Relaxed crystal structures

NaBaP (P-62m), relaxed in PBE:
{"group": "P-62m", "cell": {"a": 7.973, "c": 4.686}, "sites": [["Na", "3f", 0.2421, 0, 0], ["Ba", "3g", 0.5878, 0, 0.5], ["P", "1b", 0, 0, 0.5], ["P", "2c", "1/3", "2/3", 0]]}

NaBaBi (P-62m), relaxed in PBE:
{"group": "P-62m", "cell": {"a": 8.705, "c": 5.165}, "sites": [["Na", "3f", 0.2408, 0, 0], ["Ba", "3g", 0.5826, 0, 0.5], ["Bi", "1b", 0, 0, 0.5], ["Bi", "2c", "1/3", "2/3", 0]]}

NaBiTe2 (R-3m), relaxed in PBE:
{"group": "R-3m", "cell": {"a": 4.511, "c": 22.919}, "sites": [["Na", "3a", 0, 0, 0], ["Bi", "3b", 0, 0, 0.5], ["Te", "6c", 0, 0, 0.2456]]}

CsNaI2 (Pna21), relaxed in PBE:
{"group": "Pna2_1", "cell": {"a": 7.744, "b": 13.734, "c": 7.725}, "sites": [["Na", "4a", 0.0482, 0.125, 0], ["Cs", "4a", 0.5077, 0.1252, 0.4526], ["I", "4a", 0.0084, 0.0947, 0.4015], ["I", "4a", 0.4472, 0.1553, 0.949]]}

Cs2NaI (R-3m), relaxed in PBE:
{"group": "R-3m", "cell": {"a": 5.611, "c": 31.291}, "sites": [["Na", "3a", 0, 0, 0], ["I", "3b", 0, 0, 0.5], ["Cs", "6c", 0, 0, 0.2384]]}

Cs3NaTe (Pm-3m), relaxed in PBE:
{"group": "Pm-3m", "cell": {"a": 7.441}, "sites": [["Na", "1a", 0, 0, 0], ["Te", "1b", 0.5, 0.5, 0.5], ["Cs", "3c", 0, 0.5, 0.5]]}

Na4Al3I13 (R3m), relaxed in PBE:
{"group": "R3m", "cell": {"a": 16.537, "c": 19.712}, "sites": [["Na", "3a", 0, 0, 0.1558], ["Na", "9b", 0.1031, -0.1031, -0.0406], ["Al", "9b", -0.1606, 0.1606, 0.0944], ["I", "3a", 0, 0, 0.003], ["I", "9b", -0.2452, 0.2452, 0.1367], ["I", "9b", -0.1071, 0.1071, 0.2008], ["I", "18c", 0.3003, 0.2799, 0.0246]]}

Na4Al3I13 (P-43m), relaxed in PBE:
{"group": "P-43m", "cell": {"a": 12.485}, "sites": [["I", "1a", 0, 0, 0], ["Na", "4e", 0.1403, 0.1403, 0.1403], ["Al", "3d", 0.5, 0, 0], ["I", "12i", 0.1229, 0.1229, 0.3897]]}

Na4In3I13 (R3m), relaxed in PBE:
{"group": "R3m", "cell": {"a": 16.902, "c": 19.886}, "sites": [["Na", "3a", 0, 0, 0.1541], ["Na", "9b", 0.1002, -0.1002, -0.0476], ["In", "9b", -0.159, 0.159, 0.0855], ["I", "3a", 0, 0, 0.0014], ["I", "9b", -0.2481, 0.2481, 0.1312], ["I", "9b", -0.1038, 0.1038, 0.2], ["I", "18c", 0.2969, 0.2854, 0.0114]]}

Na2ZrI6 (Fd-3m), relaxed in PBE:
{"group": "Fd-3m", "origin": 2, "cell": {"a": 17.956}, "sites": [["Zr", "8a", 0.125, 0.125, 0.125], ["Na", "16c", 0, 0, 0], ["I", "48f", 0.2861, 0.125, 0.125]]}
